Relaxed surfaces of Se3Y3Bi8Sc6CaK3Ni6 (P3m1)

Miller indices refer to the conventional cell with roughly a = 4.3 Å, c = 47.8 Å. A slab's termination, or an adsorbate's site, needn't be the most stable one. Unless it was free, the lattice is the bulk crystal's, which may come from another functional.

A (11-23) slab (40 Bi, 5 Ca, 15 K, 30 Ni, 30 Sc, 15 Se and 15 Y atoms), relaxed in r2SCAN+rVV10 with the first 79 atoms held:
150
Lattice="7.5586 0 0 3.7793 48.1866 0 0 0 29.5414" pbc="T T F"
K 8.818 44.29 12.103
Bi 1.26 12.526 12.153
Y 5.039 28.851 12.189
Ni 6.299 13.411 12.274
Sc 3.779 14.303 12.396
Se 7.559 30.397 12.401
Se 3.779 46.404 12.393
Bi 6.299 16.068 12.639
Y 6.299 47.84 12.59
Ca 10.078 32.273 12.658
Ni 3.779 16.955 12.76
Se 5.039 33.672 12.85
Bi 5.039 1.598 12.857
Sc 8.818 17.846 12.882
Ni 2.52 2.482 12.978
Sc 7.559 3.382 13.101
Bi 3.779 19.616 13.125
K 7.559 35.601 13.114
Ni 8.818 20.452 13.24
Bi 2.52 5.144 13.343
Sc 6.299 21.455 13.377
Ni 7.559 6.027 13.464
Sc 5.039 6.919 13.586
Bi 8.818 23.096 13.602
K 10.078 39.907 13.705
Bi 7.559 8.687 13.829
Y 3.779 24.921 13.852
Ni 5.039 9.572 13.95
Sc 2.52 10.462 14.072
Bi 6.299 26.743 14.102
Bi 5.039 12.229 14.315
K 5.039 43.994 14.265
Ni 2.52 13.115 14.436
Y 8.818 28.554 14.351
Sc 7.559 14.006 14.558
Se 3.779 30.101 14.563
Se 7.559 46.108 14.555
Bi 2.52 15.772 14.8
Ca 6.299 31.977 14.82
Y 10.078 47.544 14.752
Ni 7.559 16.659 14.922
Bi 1.26 1.301 15.019
Sc 5.039 17.549 15.044
Se 8.818 33.375 15.012
Ni 6.299 2.186 15.14
Sc 3.779 3.085 15.263
Bi 7.559 19.319 15.287
K 3.779 35.304 15.276
Ni 5.039 20.156 15.401
Bi 6.299 4.848 15.505
Sc 2.52 21.158 15.539
Ni 3.779 5.731 15.626
Sc 1.26 6.623 15.748
Bi 5.039 22.8 15.764
K 6.299 39.61 15.867
Bi 3.779 8.39 15.991
Y 7.559 24.625 16.014
Ni 1.26 9.275 16.112
Sc 6.299 10.166 16.234
Bi 2.52 26.446 16.264
K 8.818 43.698 16.427
Bi 1.26 11.933 16.476
Y 5.039 28.258 16.512
Ni 6.299 12.818 16.598
Sc 3.779 13.71 16.72
Se 7.559 29.804 16.724
Se 3.779 45.811 16.717
Y 6.299 47.248 16.914
Bi 6.299 15.475 16.962
Ca 2.52 31.68 16.982
Ni 3.779 16.363 17.084
Bi 5.039 1.005 17.18
Sc 8.818 17.253 17.206
Se 5.039 33.079 17.173
Ni 2.52 1.89 17.302
Sc 7.559 2.789 17.425
Bi 3.779 19.023 17.448
K 7.559 35.008 17.438
Ni 8.818 19.859 17.563
K 9.053 45.879 7.215
Se 4.148 47.195 8.103
Bi 5.148 2.348 8.324
Y 2.658 0.449 8.632
Bi 2.616 5.901 8.795
K 9.767 41.089 8.778
Ni 2.593 3.207 8.863
Sc 7.673 4.082 8.897
Ni 7.626 6.677 9.332
Bi 7.662 9.399 9.286
Sc 5.152 7.594 9.394
Ni 5.115 10.206 9.815
Bi 5.146 12.935 9.778
K 5.117 44.7 9.82
Sc 2.642 11.124 9.873
Se 7.683 46.705 10.236
Ni 2.613 13.749 10.306
Bi 2.631 16.464 10.267
Y 10.164 48.179 10.32
Sc 7.68 14.658 10.363
Bi 1.245 1.971 10.765
Ni 6.315 2.809 10.797
Ni 7.658 17.282 10.793
Sc 5.159 18.194 10.84
Bi 7.688 19.999 10.765
Sc 3.791 3.705 10.905
Bi 6.282 5.44 11.204
Bi 5.09 23.444 11.179
Ni 3.808 6.362 11.295
Ni 5.15 20.779 11.272
K 6.152 40.18 11.273
Sc 1.254 7.227 11.38
Sc 2.666 21.725 11.371
Bi 3.761 8.976 11.688
Bi 2.562 27.1 11.704
Ni 1.29 9.901 11.776
Y 7.602 25.223 11.844
Sc 6.297 10.764 11.862
Ni 7.626 5.502 17.617
Sc 5.135 6.399 17.806
Sc 6.294 20.851 17.752
Bi 2.588 4.555 17.883
Bi 8.805 22.496 17.963
Ni 5.13 9.062 18.096
Sc 2.634 9.956 18.289
Y 3.742 24.283 18.35
Bi 7.662 8.122 18.369
Bi 6.248 26.082 18.387
K 10.139 39.212 18.357
Ni 2.614 12.605 18.582
Y 8.749 27.841 18.676
Se 3.68 29.494 18.669
Sc 7.675 13.498 18.774
Bi 5.149 11.673 18.863
Ni 7.655 16.14 19.068
Ca 6.163 31.322 19.146
Sc 5.152 17.028 19.268
Bi 2.629 15.211 19.351
Se 8.622 32.833 19.478
Ni 5.137 19.629 19.57
Sc 2.648 20.554 19.721
Bi 7.683 18.742 19.831
K 3.794 34.432 19.873
Y 7.569 24.071 20.218
Bi 5.08 22.159 20.422
Y 4.957 27.768 20.473
Se 7.375 29.217 20.846
Ca 9.868 30.722 20.788
Bi 2.51 25.927 20.874
Se 4.567 31.935 21.67
K 7.352 32.413 22.653
